Relaxed crystal structures

Mg2Zr2N (P-3m1), relaxed in r2SCAN:
{"group": "P-3m1", "cell": {"a": 3.287, "c": 10.177}, "sites": [["N", "1a", 0, 0, 0], ["Zr", "2d", "1/3", "2/3", 0.1209], ["Mg", "2d", "2/3", "1/3", 0.3741]]}

NaMg2Zr2N (P-3m1), relaxed in r2SCAN:
{"group": "P-3m1", "cell": {"a": 3.293, "c": 13.423}, "sites": [["N", "1a", 0, 0, 0], ["Zr", "2d", "1/3", "2/3", 0.0916], ["Mg", "2d", "2/3", "1/3", 0.283], ["Na", "1b", 0, 0, 0.5]]}

NaMg2Sc2Zr2N3 (P-3m1), relaxed in r2SCAN:
{"group": "P-3m1", "cell": {"a": 3.231, "c": 18.787}, "sites": [["N", "1a", 0, 0, 0], ["Sc", "2d", "1/3", "2/3", 0.0673], ["N", "2d", "2/3", "1/3", 0.1391], ["Zr", "2c", 0, 0, 0.2045], ["Mg", "2d", "1/3", "2/3", 0.3426], ["Na", "1b", 0, 0, 0.5]]}

Mg2Sc2Zr2N3 (P-3m1), relaxed in r2SCAN:
{"group": "P-3m1", "cell": {"a": 3.216, "c": 15.562}, "sites": [["N", "1a", 0, 0, 0], ["Sc", "2d", "1/3", "2/3", 0.0815], ["N", "2d", "2/3", "1/3", 0.1678], ["Zr", "2c", 0, 0, 0.2479], ["Mg", "2d", "1/3", "2/3", 0.4157]]}

Na2Mg2Zr4Ru3 (I4/mmm), relaxed in r2SCAN:
{"group": "I4/mmm", "cell": {"a": 3.241, "c": 45.342}, "sites": [["Ru", "2a", 0, 0, 0], ["Zr", "4e", 0, 0, 0.4638], ["Ru", "4e", 0, 0, 0.0722], ["Zr", "4e", 0, 0, 0.3913], ["Mg", "4e", 0, 0, 0.1581], ["Na", "4e", 0, 0, 0.2835]]}

NaMgHf3Zr (P-3m1), relaxed in r2SCAN:
{"group": "P-3m1", "cell": {"a": 3.222, "c": 31.987}, "sites": [["Hf", "2d", "1/3", "2/3", 0.0394], ["Hf", "2d", "2/3", "1/3", 0.1177], ["Hf", "2d", "1/3", "2/3", 0.1971], ["Zr", "2d", "2/3", "1/3", 0.2746], ["Mg", "2d", "1/3", "2/3", 0.3576], ["Na", "2d", "2/3", "1/3", 0.4488]]}

Na2Mg2Zr6Al2N3 (P-3m1), relaxed in r2SCAN:
{"group": "P-3m1", "cell": {"a": 3.266, "c": 31.15}, "sites": [["N", "1a", 0, 0, 0], ["Zr", "2d", "1/3", "2/3", 0.0409], ["Al", "2d", "2/3", "1/3", 0.1151], ["Zr", "2d", "1/3", "2/3", 0.1896], ["N", "2c", 0, 0, 0.2306], ["Zr", "2d", "2/3", "1/3", 0.2702], ["Mg", "2d", "1/3", "2/3", 0.3532], ["Na", "2d", "2/3", "1/3", 0.4481]]}

Na2Mg2Zr6In2N3 (P-3m1), relaxed in r2SCAN:
{"group": "P-3m1", "cell": {"a": 3.302, "c": 31.561}, "sites": [["N", "1a", 0, 0, 0], ["Zr", "2d", "1/3", "2/3", 0.0396], ["In", "2d", "2/3", "1/3", 0.1178], ["Zr", "2d", "1/3", "2/3", 0.1962], ["N", "2c", 0, 0, 0.2354], ["Zr", "2d", "2/3", "1/3", 0.274], ["Mg", "2d", "1/3", "2/3", 0.3553], ["Na", "2d", "2/3", "1/3", 0.449]]}

Na2Mg2Zr8In3N4 (P3m1), relaxed in r2SCAN:
{"group": "P3m1", "cell": {"a": 3.296, "c": 39.043}, "sites": [["In", "1c", "2/3", "1/3", 0], ["Zr", "1b", "1/3", "2/3", 0.0634], ["N", "1a", 0, 0, 0.0954], ["Zr", "1c", "2/3", "1/3", 0.1274], ["In", "1b", "1/3", "2/3", 0.1907], ["Zr", "1c", "2/3", "1/3", 0.2542], ["N", "1a", 0, 0, 0.286], ["Zr", "1b", "1/3", "2/3", 0.3175], ["Mg", "1c", "2/3", "1/3", 0.3832], ["Na", "1b", "1/3", "2/3", 0.4591], ["Na", "1a", 0, 0, 0.5414], ["Mg", "1c", "2/3", "1/3", 0.6168], ["Zr", "1b", "1/3", "2/3", 0.6825], ["N", "1a", 0, 0, 0.714], ["Zr", "1c", "2/3", "1/3", 0.7458], ["In", "1b", "1/3", "2/3", 0.8093], ["Zr", "1c", "2/3", "1/3", 0.8726], ["N", "1a", 0, 0, 0.9046], ["Zr", "1b", "1/3", "2/3", 0.9366]]}

Na2Mg2Zr8In3N4 (P3m1), relaxed in PBEsol:
{"group": "P3m1", "cell": {"a": 3.273, "c": 38.678}, "sites": [["In", "1c", "2/3", "1/3", 0], ["Zr", "1b", "1/3", "2/3", 0.0635], ["N", "1a", 0, 0, 0.0954], ["Zr", "1c", "2/3", "1/3", 0.1272], ["In", "1b", "1/3", "2/3", 0.1906], ["Zr", "1c", "2/3", "1/3", 0.2542], ["N", "1a", 0, 0, 0.286], ["Zr", "1b", "1/3", "2/3", 0.3173], ["Mg", "1c", "2/3", "1/3", 0.3831], ["Na", "1b", "1/3", "2/3", 0.4588], ["Na", "1a", 0, 0, 0.5416], ["Mg", "1c", "2/3", "1/3", 0.6169], ["Zr", "1b", "1/3", "2/3", 0.6827], ["N", "1a", 0, 0, 0.714], ["Zr", "1c", "2/3", "1/3", 0.7458], ["In", "1b", "1/3", "2/3", 0.8094], ["Zr", "1c", "2/3", "1/3", 0.8728], ["N", "1a", 0, 0, 0.9046], ["Zr", "1b", "1/3", "2/3", 0.9365]]}

Na3Mg2Zr8Cd3N4 (P-6m2), relaxed in r2SCAN:
{"group": "P-6m2", "cell": {"a": 3.316, "c": 41.993}, "sites": [["Cd", "1e", "2/3", "1/3", 0], ["Zr", "2h", "1/3", "2/3", 0.0593], ["N", "2g", 0, 0, 0.088], ["Zr", "2i", "2/3", "1/3", 0.1167], ["Cd", "2h", "1/3", "2/3", 0.1759], ["Zr", "2i", "2/3", "1/3", 0.2351], ["N", "2g", 0, 0, 0.2636], ["Zr", "2h", "1/3", "2/3", 0.2928], ["Mg", "2i", "2/3", "1/3", 0.3537], ["Na", "2h", "1/3", "2/3", 0.4238], ["Na", "1f", "2/3", "1/3", 0.5]]}

MgZr2N (P63/mmc), relaxed in r2SCAN:
{"group": "P6_3/mmc", "cell": {"a": 3.303, "c": 15.355}, "sites": [["N", "2a", 0, 0, 0], ["Zr", "4f", "1/3", "2/3", 0.079], ["Mg", "2d", "1/3", "2/3", 0.75]]}

Na2Mg2Zr8Cd3N4 (P3m1), relaxed in r2SCAN:
{"group": "P3m1", "cell": {"a": 3.31, "c": 38.843}, "sites": [["Cd", "1c", "2/3", "1/3", 0], ["Zr", "1b", "1/3", "2/3", 0.0642], ["N", "1a", 0, 0, 0.0953], ["Zr", "1c", "2/3", "1/3", 0.1264], ["Cd", "1b", "1/3", "2/3", 0.1905], ["Zr", "1c", "2/3", "1/3", 0.2547], ["N", "1a", 0, 0, 0.2856], ["Zr", "1b", "1/3", "2/3", 0.3171], ["Mg", "1c", "2/3", "1/3", 0.3832], ["Na", "1b", "1/3", "2/3", 0.4587], ["Na", "1a", 0, 0, 0.542], ["Mg", "1c", "2/3", "1/3", 0.6168], ["Zr", "1b", "1/3", "2/3", 0.6829], ["N", "1a", 0, 0, 0.7145], ["Zr", "1c", "2/3", "1/3", 0.7453], ["Cd", "1b", "1/3", "2/3", 0.8095], ["Zr", "1c", "2/3", "1/3", 0.8736], ["N", "1a", 0, 0, 0.9047], ["Zr", "1b", "1/3", "2/3", 0.9358]]}

Na2Mg2Zr8Cd3N4 (P-3m1), relaxed in r2SCAN:
{"group": "P-3m1", "cell": {"a": 3.304, "c": 38.906}, "sites": [["Zr", "2d", "1/3", "2/3", 0.0351], ["N", "2c", 0, 0, 0.0678], ["Zr", "2d", "2/3", "1/3", 0.0985], ["Cd", "2d", "1/3", "2/3", 0.1626], ["Zr", "2d", "2/3", "1/3", 0.2266], ["N", "2c", 0, 0, 0.2576], ["Zr", "2d", "1/3", "2/3", 0.2891], ["Mg", "2d", "2/3", "1/3", 0.3552], ["Na", "2d", "1/3", "2/3", 0.4305], ["Cd", "1b", 0, 0, 0.5]]}
